Relaxed point defects in HfZr4N4 (I4/m)

Each is one defect in a periodic cell, named by the atoms that it adds and removes. Nearby atoms may have rearranged, and its site needn't be the most stable one. Unless it was free, the lattice is the bulk crystal's, which may come from another functional.

One interstitial H atom (HHf4N16Zr16), relaxed in r2SCAN with the lattice free:
37
Lattice="0 -7.1635 4.6695 7.1635 -7.1635 9.3389 0 14.327 0" pbc="T T T"
Zr 0.725 -2.207 2.328
N 1.426 2.854 2.328
Zr 0.725 4.961 2.328
N 1.43 10.028 2.328
Zr 1.376 -4.34 4.662
N 0.693 -2.16 4.659
Zr 2.824 -1.41 4.663
N 2.126 0.693 4.659
Zr 1.376 2.823 4.663
N 0.693 5.004 4.666
Zr 2.824 5.754 4.662
N 2.126 7.856 4.666
Zr 2.173 -6.44 6.997
N 4.266 -5.734 6.997
Hf 3.565 -3.599 6.997
N 2.865 -1.464 6.997
Zr 4.957 -0.758 6.997
Zr 2.169 0.725 6.997
N 4.276 1.426 6.997
Hf 3.565 3.565 6.997
N 2.855 5.704 6.997
Zr 4.962 6.405 6.997
N 5.004 -7.89 9.336
Zr 4.306 -5.788 9.331
N 6.437 -5.038 9.336
Zr 5.754 -2.858 9.332
N 5.004 -0.727 9.328
Hf 7.147 -0.017 9.341
Zr 4.306 1.375 9.332
N 6.437 2.126 9.328
Zr 5.754 4.306 9.331
Hf 7.147 7.146 9.323
N 5.704 -10.052 11.667
Zr 6.406 -4.991 11.667
N 5.7 -2.898 11.667
H 7.147 -0.017 11.667
Zr 6.405 2.168 11.667

One Zr vacancy (Hf8N32Zr31), relaxed in r2SCAN:
71
Lattice="-7.1762 7.1762 0 7.1762 0 9.3226 14.3524 14.3524 18.6452" pbc="T T T"
N -1.425 4.284 2.318
Zr -4.99 7.948 2.294
Zr 1.386 2.826 4.693
N 0.709 5.032 4.653
N -2.139 6.466 4.664
Zr -2.837 8.562 4.657
N 4.317 1.447 7.002
Hf 3.596 3.579 6.991
Zr 0.76 4.975 7.004
N 2.883 5.729 6.997
Zr 2.187 7.948 7.029
Zr -0.721 9.381 7.048
N -1.425 11.46 7.005
N 6.395 2.12 9.323
Zr 5.874 4.315 9.323
Zr 2.865 5.713 9.323
N 5.038 6.461 9.323
Hf 0.057 7.254 9.323
N 2.189 7.801 9.323
Zr 4.305 8.53 9.323
N 0.695 12.307 9.323
Zr 7.943 4.931 11.624
N 4.267 8.629 11.62
Zr 6.4 9.382 11.65
Hf 3.563 10.757 11.631
N 5.725 11.48 11.647
N 2.873 12.894 11.629
N 8.648 2.889 11.738
Zr 4.97 6.414 11.65
Zr 2.203 15.112 11.653
Zr 10.01 5.79 13.981
Hf 7.174 7.177 13.981
N 9.309 7.884 13.991
N 6.477 9.314 13.994
Zr 8.562 10.002 13.952
Zr 5.792 11.512 13.986
N 7.886 12.208 13.992
N 5.037 13.643 13.981
Hf 7.174 14.353 13.986
Zr 4.339 15.739 13.988
N 8.648 10.065 16.23
Zr 12.146 6.414 16.318
N 11.443 8.629 16.347
Hf 10.739 10.757 16.337
Zr 7.943 12.107 16.344
N 10.049 12.894 16.339
Zr 9.379 15.112 16.315
Zr 6.4 16.558 16.318
N 5.725 18.656 16.321
Hf 14.329 7.234 18.645
N 13.637 9.34 18.645
Zr 12.96 11.523 18.645
Zr 9.961 12.974 18.645
N 12.213 13.675 18.645
N 9.293 15.049 18.645
Zr 11.483 15.737 18.645
Zr 8.566 17.195 18.645
N 7.887 19.415 18.645
Zr 13.631 16.557 20.92
N 15.785 10.058 20.97
Zr 15.112 12.151 20.963
Zr 12.142 13.599 20.96
N 11.494 15.799 20.966
Hf 10.772 17.932 20.977
N 10.059 20.081 20.971
Zr 17.186 12.966 23.309
N 16.485 15.06 23.299
N 13.653 16.49 23.297
Zr 12.968 18.688 23.304
N 15.785 17.234 25.643
Zr 19.318 13.599 25.652

One Hf vacancy (Hf7N32Zr32), relaxed in r2SCAN:
71
Lattice="-7.1762 7.1762 0 7.1762 0 9.3226 14.3524 14.3524 18.6452" pbc="T T T"
N -1.451 4.294 2.33
Zr -4.948 7.942 2.28
Zr 1.392 2.833 4.651
N 0.705 5.034 4.687
N -2.142 6.471 4.687
Hf 0 7.176 4.735
Zr -2.833 8.568 4.672
N 4.311 1.435 7.019
Hf 3.588 3.588 6.99
Zr 0.766 4.948 7.043
N 2.865 5.742 7.019
Zr 2.228 7.942 7.043
Zr -0.766 9.404 7.043
N -1.451 11.471 6.992
N 6.428 2.224 9.323
Zr 5.77 4.407 9.323
Zr 2.79 5.83 9.323
N 5.019 6.504 9.323
Hf 7.176 7.176 9.323
N 2.224 7.925 9.323
Zr 4.407 8.582 9.323
Zr 1.346 9.966 9.323
N 0.673 12.195 9.323
N 8.611 2.865 11.626
N 5.742 11.487 11.626
Zr 7.924 4.975 11.67
Zr 4.975 6.429 11.67
N 4.294 8.627 11.653
Zr 6.429 9.377 11.67
Hf 3.588 10.764 11.655
N 2.882 12.902 11.653
Zr 2.201 15.1 11.67
Zr 10.01 5.784 13.994
N 9.319 7.881 14.01
N 6.471 9.319 14.01
Zr 8.568 10.01 13.994
Zr 5.784 11.519 13.973
N 7.881 12.21 13.958
N 5.034 13.647 13.958
Zr 4.343 15.745 13.973
Zr 12.152 6.429 16.298
N 11.471 8.627 16.315
N 8.611 10.041 16.342
Hf 10.764 10.764 16.313
Zr 7.924 12.152 16.298
N 10.058 12.902 16.315
Zr 9.377 15.1 16.298
Zr 6.429 16.553 16.298
N 5.742 18.663 16.342
N 13.68 9.334 18.645
Zr 13.007 11.563 18.645
Zr 9.945 12.946 18.645
N 12.128 13.604 18.645
N 9.334 15.025 18.645
Zr 11.563 15.698 18.645
Zr 8.582 17.121 18.645
N 7.925 19.304 18.645
Zr 15.118 12.124 20.925
Zr 12.124 13.586 20.925
N 11.487 15.787 20.949
Zr 13.586 16.58 20.925
N 10.041 20.094 20.949
N 15.803 10.058 20.975
Hf 10.764 17.94 20.978
Hf 14.352 14.352 23.233
Zr 17.186 12.96 23.296
N 16.495 15.058 23.281
N 13.647 16.495 23.281
Zr 12.96 18.695 23.317
N 15.803 17.234 25.638
Zr 19.3 13.586 25.688

One N vacancy (Hf8N31Zr32), relaxed in r2SCAN:
71
Lattice="-7.1762 7.1762 0 7.1762 0 9.3226 14.3524 14.3524 18.6452" pbc="T T T"
Zr -4.973 7.925 2.331
N -1.451 4.292 2.351
Zr 1.386 2.831 4.662
N 0.705 5.028 4.677
N -2.143 6.469 4.66
Zr -2.835 8.559 4.661
N 4.292 1.445 6.987
Hf 3.593 3.587 7.002
Zr 0.753 4.975 6.996
N 2.892 5.731 6.984
Zr 2.204 7.925 6.991
Zr -0.745 9.394 7.006
N -1.451 11.468 6.972
N 6.463 2.116 9.323
Zr 5.775 4.341 9.323
Zr 2.839 5.787 9.323
N 5.033 6.479 9.323
N 2.143 7.869 9.323
Zr 4.345 8.564 9.323
Zr 1.4 9.941 9.323
Zr 5.001 6.416 11.641
Hf 3.57 10.764 11.634
Zr 2.186 15.096 11.637
N 8.628 2.865 11.663
Zr 7.935 4.969 11.695
N 4.296 8.618 11.661
Zr 6.419 9.384 11.661
N 5.728 11.478 11.651
N 2.872 12.904 11.651
Zr 10.014 5.784 13.976
Hf 7.178 7.174 13.979
N 9.323 7.883 13.976
N 6.465 9.314 13.989
Zr 8.562 10.007 13.983
Zr 5.788 11.517 13.979
N 7.881 12.204 13.968
N 5.033 13.645 13.985
Hf 7.178 14.35 13.989
Zr 4.341 15.735 13.984
Zr 12.177 6.416 16.327
N 11.472 8.618 16.306
N 8.628 10.041 16.305
Hf 10.747 10.764 16.333
Zr 7.935 12.145 16.272
N 10.048 12.904 16.317
Zr 9.362 15.096 16.331
Zr 6.419 16.56 16.307
N 5.728 18.655 16.316
Hf 14.333 7.238 18.645
N 13.638 9.333 18.645
Zr 12.972 11.506 18.645
Zr 10.038 12.98 18.645
N 12.201 13.649 18.645
Hf 14.341 14.343 18.645
N 9.309 15.07 18.645
Zr 11.506 15.755 18.645
Zr 8.563 17.201 18.645
N 7.882 19.398 18.645
N 15.8 10.059 20.98
Zr 15.105 12.151 20.972
Zr 12.13 13.596 20.971
N 11.468 15.797 20.981
Zr 13.607 16.57 20.962
Hf 10.769 17.94 20.966
N 10.068 20.083 20.984
Zr 17.19 12.96 23.314
N 16.5 15.059 23.314
N 13.642 16.49 23.301
Zr 12.964 18.693 23.311
Zr 19.306 13.596 25.642
N 15.8 17.235 25.633
